Relaxed structures from a DFT study of O on Si's site at the coherent twin boundary on (111) in SiC (F-43m)

They can include metastable forms and reference structures, such as a clean host or a free molecule. Learned potentials proposed many of the starting structures, and made any amorphous part.

A guest at one site (C168OSi167), relaxed in r2SCAN:
336
Lattice="9.2414 -5.3355 0 0 10.671 0 0 0 35.2273" pbc="T T T"
C 9.239 -5.334 1.872
C 4.617 -2.666 1.871
C 7.698 -2.666 1.874
C 3.078 0.002 1.87
C 6.158 0.002 1.871
C 9.239 0.002 1.874
C 1.538 2.67 1.872
C 4.62 2.67 1.872
C 7.7 2.67 1.872
C 3.078 5.335 1.872
C 6.158 5.337 1.874
C 1.538 8.004 1.872
Si 6.156 -3.554 2.5
Si 9.239 -3.555 2.499
Si 1.538 -0.889 2.496
Si 4.618 -0.888 2.497
Si 7.697 -0.886 2.5
Si 3.079 1.78 2.496
Si 6.161 1.781 2.498
Si 9.24 1.781 2.501
Si 1.538 4.448 2.5
Si 4.618 4.447 2.501
Si 7.699 4.448 2.5
Si 3.078 7.113 2.498
C 6.154 -3.553 4.387
C 9.24 -3.556 4.386
C 4.617 -0.887 4.383
C 7.695 -0.885 4.387
C 3.08 1.78 4.381
C 6.162 1.782 4.383
C 9.24 1.782 4.39
C 1.536 4.448 4.388
C 4.617 4.446 4.39
C 7.698 4.449 4.388
C 3.078 7.111 4.383
C 1.539 9.781 4.381
Si 7.694 -4.441 5.009
Si 6.154 -1.774 5.016
Si 9.233 -1.775 5.009
Si 1.544 0.887 5.002
Si 4.623 0.893 5.007
Si 7.699 0.894 5.017
Si 3.076 3.556 5.014
Si 6.158 3.558 5.016
Si 9.24 3.562 5.014
Si 1.538 6.227 5.016
Si 4.616 6.224 5.018
Si 3.078 8.889 5.006
C 7.692 -4.437 6.892
C 6.15 -1.772 6.904
C 9.229 -1.775 6.892
C 1.552 0.882 6.889
C 4.627 0.896 6.884
C 7.703 0.898 6.907
C 3.07 3.55 6.906
C 6.158 3.558 6.905
C 1.538 6.227 6.905
C 4.614 6.219 6.907
C 0.001 8.905 6.906
C 3.078 8.884 6.884
Si 7.687 -2.66 7.531
Si 0.006 0.027 7.504
Si 3.098 -0.01 7.519
Si 6.16 0.009 7.538
Si 9.24 0.002 7.533
Si 1.519 2.649 7.504
Si 4.617 2.662 7.535
Si 7.706 2.682 7.538
Si 3.071 5.324 7.538
Si 6.159 5.336 7.533
Si 1.543 8.01 7.535
Si 4.612 8 7.538
C 3.293 -0.123 9.35
C 7.668 -2.649 9.427
C 6.19 0.019 9.433
C 0.044 0.168 9.401
C 1.417 2.545 9.401
C 4.622 2.658 9.43
C 7.74 2.723 9.433
C 0.008 5.331 9.428
C 3.052 5.275 9.433
C 6.169 5.331 9.428
C 1.549 8.007 9.43
C 4.619 7.969 9.433
O 1.208 1.081 9.855
Si 7.682 -4.407 10.065
Si 6.144 -1.769 10.058
Si 9.198 -1.781 10.065
Si 4.642 0.892 10.07
Si 7.728 0.915 10.06
Si 3.044 3.463 10.067
Si 6.167 3.562 10.061
Si 1.539 6.217 10.061
Si 4.612 6.189 10.06
Si 3.089 8.872 10.07
Si 0.064 8.971 10.067
C 7.701 -4.438 11.947
C 6.156 -1.775 11.947
C 9.234 -1.782 11.947
C 7.71 0.897 11.946
C 3.074 3.539 11.948
C 6.166 3.558 11.947
C 1.542 6.221 11.947
C 4.619 6.214 11.946
C 0.013 8.908 11.948
C 4.63 0.89 11.955
C 3.084 8.884 11.955
C 1.548 0.885 12.224
Si 6.157 -3.555 12.576
Si 9.232 -3.551 12.597
Si 4.619 -0.888 12.582
Si 7.698 -0.886 12.576
Si 3.1 1.777 12.603
Si 6.168 1.781 12.58
Si 1.537 4.439 12.575
Si 4.619 4.437 12.573
Si 7.706 4.453 12.575
Si 0.007 7.12 12.573
Si 3.082 7.107 12.58
Si 1.552 9.766 12.603
C 6.158 -3.556 14.464
C 9.229 -3.55 14.49
C 4.621 -0.889 14.469
C 7.699 -0.887 14.464
C 3.095 1.783 14.495
C 6.166 1.781 14.468
C 1.54 4.443 14.463
C 4.622 4.443 14.463
C 7.704 4.449 14.463
C 0.004 7.115 14.463
C 3.081 7.109 14.468
C 1.544 9.767 14.495
Si 7.694 -2.664 15.103
Si 0.002 0.001 15.101
Si 3.083 -0.001 15.106
Si 6.161 0.002 15.095
Si 1.541 2.666 15.101
Si 4.63 2.67 15.107
Si 7.706 2.67 15.093
Si 0 5.335 15.091
Si 3.081 5.331 15.093
Si 6.162 5.336 15.091
Si 1.543 7.994 15.107
Si 4.619 8.003 15.095
C 4.62 -2.668 16.983
C 7.697 -2.665 16.988
C 0 -0.001 16.987
C 3.083 -0.001 16.991
C 6.161 0.001 16.983
C 1.541 2.668 16.987
C 4.627 2.67 16.991
C 7.704 2.669 16.981
C 0.001 5.335 16.98
C 3.081 5.333 16.981
C 6.162 5.336 16.98
C 1.542 7.997 16.991
Si 7.701 -4.445 17.611
Si 6.159 -1.777 17.613
Si 1.541 0.889 17.613
Si 4.623 0.89 17.614
Si 7.702 0.89 17.609
Si -0.001 3.557 17.611
Si 3.083 3.556 17.613
Si 6.165 3.559 17.613
Si 1.541 6.221 17.613
Si 4.621 6.224 17.609
Si 0.002 8.892 17.613
Si 3.081 8.891 17.614
C 7.701 -4.446 19.498
C 3.081 -1.779 19.5
C 6.16 -1.777 19.499
C 1.541 0.889 19.5
C 4.622 0.89 19.5
C 7.702 0.89 19.496
C 0 3.557 19.498
C 3.082 3.557 19.499
C 6.164 3.558 19.499
C 1.541 6.222 19.499
C 4.621 6.224 19.496
C 0.001 8.892 19.499
Si 6.161 -3.557 20.125
Si 1.541 -0.889 20.126
Si 4.621 -0.889 20.127
Si 7.701 -0.889 20.125
Si 0 1.779 20.125
Si 3.081 1.779 20.126
Si 6.162 1.779 20.125
Si 1.541 4.445 20.126
Si 4.622 4.446 20.125
Si 7.703 4.447 20.126
Si 0.001 7.113 20.125
Si 3.081 7.113 20.125
C 6.161 -3.557 22.012
C 1.54 -0.889 22.013
C 4.621 -0.889 22.013
C 7.701 -0.889 22.012
C 0 1.779 22.012
C 3.081 1.779 22.013
C 6.162 1.779 22.012
C 1.54 4.446 22.013
C 4.621 4.447 22.012
C 7.702 4.447 22.013
C 0 7.114 22.012
C 3.081 7.114 22.012
Si 4.621 -2.668 22.639
Si 7.701 -2.667 22.638
Si 0 0.001 22.639
Si 3.08 0 22.639
Si 6.161 0.001 22.639
Si 1.54 2.668 22.639
Si 4.621 2.668 22.638
Si 7.702 2.668 22.639
Si 0 5.336 22.639
Si 3.081 5.335 22.639
Si 6.161 5.336 22.639
Si 1.54 8.003 22.638
C 4.62 -2.667 24.525
C 7.701 -2.667 24.524
C 0 0.001 24.525
C 3.08 0.001 24.525
C 6.161 0.001 24.525
C 1.54 2.668 24.525
C 4.621 2.668 24.524
C 7.701 2.668 24.525
C 0 5.336 24.524
C 3.08 5.336 24.525
C 6.161 5.336 24.524
C 1.54 8.004 24.524
Si 7.701 -4.446 25.156
Si 3.08 -1.778 25.156
Si 6.161 -1.778 25.156
Si 1.54 0.89 25.156
Si 4.62 0.89 25.156
Si 7.701 0.89 25.156
Si 0 3.557 25.156
Si 3.08 3.557 25.156
Si 6.161 3.558 25.156
Si 1.54 6.225 25.156
Si 4.62 6.225 25.156
Si 0 8.893 25.156
C 7.7 -4.445 27.048
C 3.08 -1.778 27.048
C 6.16 -1.778 27.048
C 1.54 0.89 27.048
C 4.62 0.89 27.048
C 7.7 0.89 27.048
C -0.001 3.558 27.048
C 3.08 3.558 27.048
C 6.16 3.558 27.048
C 1.54 6.225 27.048
C 4.62 6.225 27.048
C -0.001 8.893 27.048
Si 4.62 -2.667 27.673
Si 7.7 -2.667 27.673
Si -0.001 0.001 27.673
Si 3.08 0.001 27.673
Si 6.16 0.001 27.673
Si 1.539 2.669 27.673
Si 4.62 2.669 27.673
Si 7.7 2.669 27.673
Si -0.001 5.336 27.673
Si 3.08 5.336 27.673
Si 6.16 5.336 27.673
Si 1.54 8.004 27.673
C 9.24 -5.334 29.559
C 4.62 -2.667 29.559
C 7.7 -2.667 29.559
C 3.079 0.001 29.559
C 6.16 0.001 29.559
C 9.24 0.001 29.559
C 1.539 2.669 29.559
C 4.62 2.669 29.559
C 7.7 2.669 29.559
C 3.079 5.336 29.559
C 6.16 5.336 29.559
C 1.539 8.004 29.559
Si 6.16 -3.556 30.186
Si 9.24 -3.556 30.186
Si 1.539 -0.888 30.186
Si 4.62 -0.888 30.186
Si 7.7 -0.888 30.186
Si 3.079 1.779 30.186
Si 6.16 1.78 30.186
Si 9.24 1.779 30.186
Si 1.539 4.447 30.186
Si 4.62 4.447 30.186
Si 7.7 4.447 30.186
Si 3.079 7.115 30.186
C 6.159 -3.556 32.073
C 9.24 -3.556 32.073
C 1.539 -0.888 32.072
C 4.619 -0.888 32.072
C 7.7 -0.888 32.073
C 3.079 1.78 32.072
C 6.16 1.78 32.073
C 9.24 1.78 32.073
C 1.539 4.447 32.073
C 4.619 4.447 32.073
C 7.7 4.448 32.073
C 3.079 7.115 32.073
Si 7.699 -4.445 32.7
Si 3.079 -1.777 32.699
Si 6.159 -1.777 32.7
Si 9.24 -1.777 32.7
Si 1.538 0.891 32.699
Si 4.619 0.891 32.699
Si 7.7 0.891 32.7
Si 3.079 3.558 32.699
Si 6.16 3.558 32.7
Si 9.24 3.558 32.699
Si 1.539 6.226 32.7
Si 4.619 6.226 32.7
C 7.699 -4.445 34.587
C 3.078 -1.777 34.585
C 6.159 -1.777 34.586
C 9.239 -1.777 34.587
C 1.538 0.891 34.586
C 4.619 0.891 34.585
C 7.699 0.891 34.586
C 3.079 3.558 34.586
C 6.159 3.559 34.586
C 9.24 3.558 34.586
C 1.538 6.226 34.586
C 4.619 6.226 34.586
Si 9.239 -5.334 35.213
Si 4.618 -2.666 35.212
Si 7.699 -2.666 35.214
Si 3.078 0.001 35.212
Si 6.159 0.002 35.212
Si 9.239 0.002 35.214
Si 1.538 2.669 35.213
Si 4.619 2.669 35.212
Si 7.7 2.67 35.213
Si 3.078 5.336 35.213
Si 6.159 5.337 35.214
Si 1.538 8.004 35.212

A guest at one site (C168OSi167), relaxed in r2SCAN:
336
Lattice="9.2414 -5.3355 0 0 10.671 0 0 0 35.2273" pbc="T T T"
C 1.54 2.686 1.838
C 4.627 -2.668 1.884
C 7.707 -2.667 1.875
C 0.006 0.001 1.874
C 3.075 0.001 1.874
C 6.157 0 1.881
C 9.237 0 1.873
C 4.614 2.669 1.875
C 7.695 2.667 1.884
C 3.084 5.336 1.873
C 6.164 5.335 1.881
C 1.54 7.986 1.862
Si 6.175 -3.558 2.508
Si 4.615 -0.888 2.509
Si 7.701 -0.889 2.505
Si 0.024 1.787 2.466
Si 3.056 1.787 2.466
Si 6.147 1.778 2.508
Si 9.237 1.777 2.508
Si 4.621 4.447 2.505
Si 7.707 4.447 2.509
Si 1.54 4.457 2.497
Si 3.085 7.112 2.508
Si 1.54 9.77 2.494
C 0.149 1.841 4.35
C 2.931 1.841 4.35
C 1.54 9.532 4.318
C 6.224 -3.557 4.397
C 4.61 -0.89 4.399
C 7.697 -0.893 4.393
C 6.098 1.778 4.397
C 9.213 1.761 4.397
C 4.625 4.443 4.393
C 7.712 4.445 4.399
C 1.54 4.484 4.389
C 3.109 7.096 4.397
O 1.54 1.269 4.758
Si 7.799 -4.455 5.032
Si 6.166 -1.778 5.027
Si 4.523 0.881 5.032
Si 7.666 0.882 5.025
Si 9.229 3.538 5.036
Si 0.021 3.599 5.028
Si 3.06 3.599 5.028
Si 6.156 3.558 5.027
Si 1.54 6.243 5.025
Si 4.655 6.218 5.025
Si 3.093 8.874 5.036
C 7.72 -4.446 6.912
C 6.163 -1.78 6.913
C 4.602 0.889 6.912
C 7.691 0.888 6.911
C 0.005 3.563 6.91
C 3.075 3.563 6.91
C 6.159 3.555 6.913
C 9.237 3.551 6.92
C 1.54 6.231 6.912
C 4.631 6.223 6.911
C 3.085 8.886 6.92
C 1.54 0.883 7.174
Si 7.709 -2.666 7.545
Si 6.153 0 7.542
Si 9.24 0.005 7.545
Si 4.613 2.669 7.545
Si 7.697 2.664 7.549
Si 3.082 5.341 7.545
Si 6.169 5.335 7.542
Si 4.625 8 7.549
Si 3.088 -0.016 7.568
Si 1.54 2.681 7.561
Si 9.234 5.32 7.568
Si 1.54 8.006 7.552
C 7.704 -2.668 9.439
C 6.159 0 9.436
C 9.24 0.003 9.438
C 4.618 2.667 9.439
C 7.698 2.664 9.441
C 3.082 5.338 9.438
C 6.163 5.335 9.436
C 1.54 8.004 9.445
C 4.624 8 9.441
C 3.092 -0.01 9.465
C 1.54 2.683 9.46
C 9.23 5.325 9.465
Si 6.162 -1.779 10.065
Si 1.54 0.889 10.063
Si 4.623 0.888 10.073
Si 7.699 0.888 10.066
Si 0 3.561 10.073
Si 3.081 3.561 10.073
Si 6.16 3.556 10.065
Si 9.238 3.551 10.076
Si 1.54 6.225 10.066
Si 4.623 6.224 10.066
Si 7.699 6.224 10.073
Si 3.084 8.887 10.076
C 7.699 -4.445 11.958
C 6.161 -1.779 11.953
C 9.239 -1.777 11.958
C 1.54 0.889 11.955
C 4.623 0.89 11.958
C 7.7 0.888 11.953
C 3.083 3.558 11.958
C 6.161 3.557 11.953
C 1.54 6.223 11.954
C 4.621 6.223 11.953
C 0 8.888 11.96
C 3.081 8.888 11.96
Si 6.16 -3.557 12.583
Si 1.54 -0.89 12.583
Si 4.621 -0.89 12.583
Si 7.7 -0.89 12.584
Si 0 1.778 12.583
Si 3.08 1.778 12.583
Si 6.162 1.779 12.583
Si 1.54 4.445 12.583
Si 4.622 4.446 12.584
Si 7.701 4.446 12.583
Si 0 7.111 12.584
Si 3.081 7.111 12.584
C 6.16 -3.557 14.47
C 4.621 -0.89 14.47
C 7.7 -0.89 14.47
C 0 1.778 14.47
C 3.081 1.778 14.47
C 6.162 1.778 14.47
C 1.54 4.445 14.47
C 4.622 4.446 14.47
C 7.701 4.446 14.47
C 0 7.112 14.47
C 3.081 7.112 14.47
C 1.54 9.781 14.47
Si 4.62 -2.669 15.097
Si 7.701 -2.668 15.097
Si 0 -0.001 15.096
Si 3.08 -0.001 15.097
Si 6.161 0 15.097
Si 1.54 2.667 15.097
Si 4.621 2.667 15.097
Si 7.702 2.667 15.097
Si 0 5.334 15.097
Si 3.081 5.334 15.097
Si 6.161 5.335 15.097
Si 1.54 8.002 15.096
C 4.62 -2.669 16.984
C 7.701 -2.668 16.984
C 0 -0.001 16.983
C 3.081 -0.001 16.983
C 6.161 -0.001 16.984
C 1.54 2.667 16.984
C 4.621 2.667 16.984
C 7.701 2.667 16.984
C 0 5.334 16.984
C 3.081 5.334 16.984
C 6.161 5.335 16.984
C 1.54 8.002 16.983
Si 7.701 -4.447 17.61
Si 3.08 -1.779 17.61
Si 6.161 -1.779 17.61
Si 1.54 0.888 17.61
Si 4.621 0.889 17.61
Si 7.701 0.888 17.611
Si 0 3.556 17.611
Si 3.081 3.556 17.611
Si 6.161 3.556 17.61
Si 1.54 6.224 17.61
Si 4.621 6.224 17.611
Si 0 8.892 17.61
C 7.701 -4.447 19.497
C 3.08 -1.779 19.497
C 6.161 -1.779 19.497
C 1.54 0.889 19.497
C 4.621 0.889 19.497
C 7.701 0.889 19.497
C 0 3.556 19.497
C 3.081 3.556 19.497
C 6.161 3.556 19.497
C 1.54 6.224 19.497
C 4.621 6.224 19.497
C 0 8.892 19.497
Si 6.161 -3.558 20.124
Si 1.54 -0.89 20.124
Si 4.621 -0.89 20.124
Si 7.701 -0.89 20.124
Si 0 1.778 20.124
Si 3.08 1.778 20.124
Si 6.161 1.778 20.124
Si 1.54 4.446 20.124
Si 4.621 4.446 20.124
Si 7.701 4.446 20.124
Si 0 7.113 20.124
Si 3.08 7.113 20.124
C 6.161 -3.557 22.011
C 1.54 -0.89 22.011
C 4.621 -0.89 22.011
C 7.701 -0.89 22.011
C 0 1.778 22.011
C 3.08 1.778 22.011
C 6.161 1.778 22.011
C 1.54 4.446 22.011
C 4.621 4.446 22.011
C 7.701 4.446 22.011
C 0 7.114 22.011
C 3.08 7.114 22.011
Si 4.621 -2.668 22.637
Si 7.701 -2.668 22.637
Si 0 -0.001 22.637
Si 3.08 -0.001 22.637
Si 6.161 0 22.637
Si 1.54 2.667 22.637
Si 4.621 2.667 22.637
Si 7.701 2.667 22.637
Si 0 5.335 22.637
Si 3.08 5.335 22.637
Si 6.161 5.335 22.637
Si 1.54 8.003 22.637
C 4.621 -2.668 24.524
C 7.701 -2.668 24.524
C 0 0 24.524
C 3.08 0 24.524
C 6.161 0 24.524
C 1.54 2.667 24.524
C 4.621 2.667 24.524
C 7.701 2.667 24.524
C 0 5.335 24.524
C 3.081 5.335 24.524
C 6.161 5.335 24.524
C 1.54 8.003 24.524
Si 7.701 -4.447 25.155
Si 3.08 -1.779 25.155
Si 6.161 -1.779 25.155
Si 1.54 0.889 25.155
Si 4.621 0.889 25.155
Si 7.701 0.889 25.155
Si 0 3.557 25.155
Si 3.08 3.557 25.155
Si 6.161 3.557 25.155
Si 1.54 6.224 25.155
Si 4.621 6.225 25.155
Si 0 8.892 25.155
C 7.701 -4.446 27.047
C 3.08 -1.779 27.047
C 6.161 -1.779 27.047
C 1.54 0.889 27.047
C 4.62 0.889 27.047
C 7.701 0.889 27.047
C 0 3.557 27.047
C 3.08 3.557 27.047
C 6.161 3.557 27.047
C 1.54 6.224 27.047
C 4.621 6.225 27.047
C 0 8.892 27.047
Si 4.621 -2.668 27.673
Si 7.701 -2.668 27.672
Si 0 0 27.672
Si 3.08 0 27.672
Si 6.16 0 27.672
Si 1.54 2.667 27.672
Si 4.621 2.668 27.672
Si 7.701 2.668 27.673
Si 0 5.335 27.672
Si 3.081 5.335 27.672
Si 6.161 5.336 27.672
Si 1.54 8.003 27.672
C 4.621 -2.668 29.559
C 7.701 -2.668 29.558
C 0 -0.001 29.559
C 3.08 -0.001 29.559
C 6.16 0 29.559
C 1.54 2.667 29.557
C 4.621 2.668 29.558
C 7.701 2.668 29.559
C -0.001 5.335 29.558
C 3.081 5.335 29.558
C 6.162 5.336 29.559
C 1.54 8.002 29.559
Si 6.161 -3.557 30.187
Si 4.621 -0.889 30.187
Si 7.7 -0.889 30.185
Si 0 1.778 30.185
Si 3.081 1.778 30.185
Si 6.161 1.779 30.187
Si 1.54 4.446 30.183
Si 4.622 4.447 30.185
Si 7.701 4.446 30.187
Si 0 7.114 30.186
Si 3.081 7.114 30.186
Si 1.54 9.781 30.186
C 6.161 -3.557 32.074
C 4.62 -0.89 32.074
C 7.699 -0.888 32.071
C -0.001 1.778 32.071
C 3.081 1.778 32.071
C 6.16 1.779 32.074
C 1.54 4.445 32.068
C 4.623 4.447 32.071
C 7.701 4.446 32.074
C -0.001 7.113 32.073
C 3.081 7.113 32.073
C 1.54 9.78 32.073
Si 7.701 -4.447 32.701
Si 6.161 -1.778 32.701
Si 9.239 -1.777 32.694
Si 1.54 0.888 32.697
Si 4.62 0.889 32.701
Si 7.7 0.89 32.701
Si 3.082 3.558 32.694
Si 6.161 3.557 32.701
Si 1.54 6.222 32.697
Si 4.622 6.225 32.701
Si -0.001 8.891 32.701
Si 3.081 8.891 32.701
C 7.702 -4.447 34.589
C 6.161 -1.778 34.59
C 9.238 -1.776 34.578
C 1.54 0.889 34.582
C 4.619 0.888 34.589
C 7.699 0.89 34.59
C 3.084 3.559 34.578
C 6.161 3.557 34.59
C 1.54 6.219 34.582
C 4.623 6.225 34.59
C -0.001 8.89 34.589
C 3.081 8.89 34.589
Si 4.622 -2.668 35.22
Si 7.703 -2.667 35.212
Si 0.002 -0.002 35.213
Si 3.078 -0.002 35.213
Si 6.159 0 35.219
Si 9.24 0 35.212
Si 1.54 2.675 35.192
Si 4.619 2.668 35.212
Si 7.699 2.667 35.22
Si 3.082 5.335 35.212
Si 6.162 5.335 35.219
Si 1.54 7.994 35.21
